Relaxed structures from a DFT study of the aqueous cleavage of the Si-O bond of Si(OH)3-OSi(OH)3 (a cluster model of SiO2) by water; 4 further explicit waters

They can include metastable forms and fragments. Learned potentials proposed many of the starting structures.

The reactants' complex (16 H, 12 O and 2 Si atoms, singlet), relaxed in B3LYP-D4 in a continuum of water:
30
pbc="F F F"
O 2.127 3.153 0.031
Si 1.422 1.723 0.385
O 1.643 1.377 1.957
O 2.047 0.565 -0.593
O -0.153 1.949 0.046
Si -1.606 1.441 -0.469
O -2.556 0.924 0.742
O -2.289 2.771 -1.134
O -1.422 0.215 -1.544
O -0.973 -2.288 -0.516
O 0.922 -1.082 2.677
O 1.653 -1.98 0.134
O 0.772 0.362 -3.048
O -1.755 -1.371 1.929
H 3.081 3.248 0.172
H 1.358 0.476 2.287
H 1.954 -0.393 -0.331
H -2.313 0.09 1.225
H -3.185 2.705 -1.494
H -0.668 0.292 -2.197
H -1.201 -1.447 -0.983
H -1.358 -3.006 -1.041
H 1.292 -1.544 1.894
H -0.05 -1.171 2.554
H 0.745 -2.218 -0.182
H 2.248 -2.673 -0.189
H 1.369 0.483 -2.274
H 0.869 1.171 -3.574
H -1.566 -1.888 1.108
H -2.407 -1.885 2.43

The products' complex (16 H, 12 O and 2 Si atoms, singlet), relaxed in B3LYP-D4 in a continuum of water:
30
pbc="F F F"
O -2.389 -2.25 -2.113
Si -1.579 -1.324 -1.037
O -2.528 -1.105 0.27
O -1.202 0.119 -1.727
O -0.215 -2.156 -0.675
Si 1.645 1.48 0.248
O 2.667 2.747 0.061
O 1.339 0.918 -1.26
O 0.232 1.931 0.944
O -1.221 0.076 2.34
O 2.373 0.374 1.195
O 0.734 -1.72 1.805
O 2.134 -1.483 -2.02
O -1.893 2.537 -0.539
H -3.095 -1.85 -2.642
H -2.145 -0.634 1.053
H -0.265 0.431 -1.643
H 2.916 3.263 0.842
H 1.785 0.073 -1.559
H -0.518 2.271 0.377
H -1.638 0.4 3.153
H -0.714 0.833 1.958
H 1.857 -0.428 1.458
H 0.137 -2.091 0.253
H 0.965 -2.432 2.422
H 0.006 -1.202 2.227
H 1.347 -1.883 -1.585
H 2.9 -1.859 -1.56
H -1.801 3.255 -1.183
H -1.837 1.708 -1.065

An intermediate (16 H, 12 O and 2 Si atoms, singlet), relaxed in B3LYP-D4 in a continuum of water:
30
pbc="F F F"
O 2.198 1.612 1.697
Si 0.821 0.788 1.343
O -0.409 1.538 2.157
O 0.894 -0.712 1.992
O 0.528 0.762 -0.243
Si 1.542 0.382 -1.69
O 2.555 0.008 -3.07
O 2.907 0.413 -0.69
O 0.941 1.757 -2.461
O -2.56 -0.011 2.851
O -2.098 0.885 -0.869
O -2.671 -1.144 0.555
O -0.415 -2.341 0.222
O 0.66 -1.072 -1.828
H 2.866 1.427 1.004
H -0.616 2.461 1.948
H 0.455 -1.423 1.468
H 2.137 0.189 -3.922
H 3.732 0.27 -1.176
H 0.317 2.257 -1.917
H -1.783 0.584 2.709
H -2.191 0.736 -1.822
H -2.523 -0.331 -0.07
H -1.118 0.879 -0.691
H -1.827 -1.708 0.444
H -2.31 -0.596 3.583
H -0.347 -3.303 0.125
H -0.008 -1.929 -0.599
H 0.974 -1.623 -2.559
H -2.653 -0.757 1.509

An intermediate (16 H, 12 O and 2 Si atoms, singlet), relaxed in B3LYP-D4 in a continuum of water:
30
pbc="F F F"
O 0.759 -2.891 -0.202
Si 1.11 -1.379 0.296
O 2.734 -1.234 0.3
O 0.456 -1.178 1.792
O 0.477 -0.277 -0.716
Si -0.472 1.027 -0.991
O -0.38 1.777 -2.466
O 0.538 2.12 -0.096
O -1.845 1.179 -0.055
O 0.706 1.39 2.574
O -2.381 -1.186 1.476
O -1.933 -2.588 -0.792
O -1.684 -0.23 -2.058
O 3.223 1.433 0.057
H -0.186 -3.016 -0.452
H 3.05 -0.297 0.208
H 0.564 -0.271 2.189
H 0.237 2.522 -2.503
H 0.331 3.064 -0.162
H -1.738 1.798 0.683
H 0.688 1.777 1.666
H 1.586 1.599 2.921
H -1.45 -1.264 1.777
H -2.376 -0.337 0.985
H -2.595 -3.233 -1.083
H -2.254 -2.218 0.073
H -1.809 -1.134 -1.65
H -1.338 -0.387 -2.951
H 2.299 1.762 -0.06
H 3.683 1.673 -0.762
